Relaxed point defects in Mn2Co3Ge (P-3m1)

Each is one defect in a periodic cell, named by the atoms that it adds and removes. Nearby atoms may have rearranged, and its site needn't be the most stable one. Unless it was free, the lattice is the bulk crystal's, which may come from another functional.

One interstitial H atom (Co24Ge8HMn16, net moment 73.2 μB), relaxed in r2SCAN with the lattice free:
49
Lattice="8.0535 -0.0005 0.0004 -0.0005 -0.0088 -9.8711 12.0793 6.9745 -9.8643" pbc="T T T"
Co 16.108 6.952 -17.258
Co 12.082 6.951 -17.248
Co 10.069 5.79 -15.61
Co 14.093 5.789 -15.61
Mn 12.081 6.95 -14.798
Mn 16.108 6.951 -14.805
Co 8.054 4.626 -13.992
Co 12.081 4.625 -13.991
Ge 10.071 5.786 -13.153
Ge 14.092 5.786 -13.153
Co 6.04 3.456 -12.354
Co 10.067 3.455 -12.353
Co 16.109 6.949 -12.355
Co 12.082 6.953 -12.347
Mn 8.055 4.639 -11.524
Mn 12.079 4.63 -11.51
Co 8.066 2.23 -10.762
Co 4.025 2.301 -10.704
Co 10.065 5.793 -10.689
Co 14.096 5.792 -10.69
Mn 10.089 3.465 -9.87
Mn 14.047 3.467 -9.873
Mn 12.082 6.942 -9.866
H 7.789 3.314 -9.657
Co 2.013 1.138 -9.052
Co 6.042 1.137 -9.05
Co 12.078 4.631 -9.036
Co 16.119 4.711 -8.996
Mn 4.026 2.302 -8.23
Mn 8.059 2.275 -8.193
Mn 10.081 5.809 -8.22
Mn 14.084 5.807 -8.222
Co 6.04 3.474 -7.383
Co 10.067 3.475 -7.385
Ge 2.02 1.142 -6.585
Ge 6.038 1.142 -6.584
Ge 8.055 4.635 -6.564
Ge 12.081 4.63 -6.577
Co 4.028 2.303 -5.747
Co 8.055 2.302 -5.743
Mn 6.04 3.469 -4.933
Mn 10.07 3.469 -4.933
Co 2.018 1.138 -4.129
Co 6.039 1.138 -4.129
Ge 4.028 2.306 -3.29
Ge 8.055 2.304 -3.308
Mn 2.029 1.13 -1.65
Mn 6.031 1.132 -1.648
Mn 4.029 -0.001 -0.006
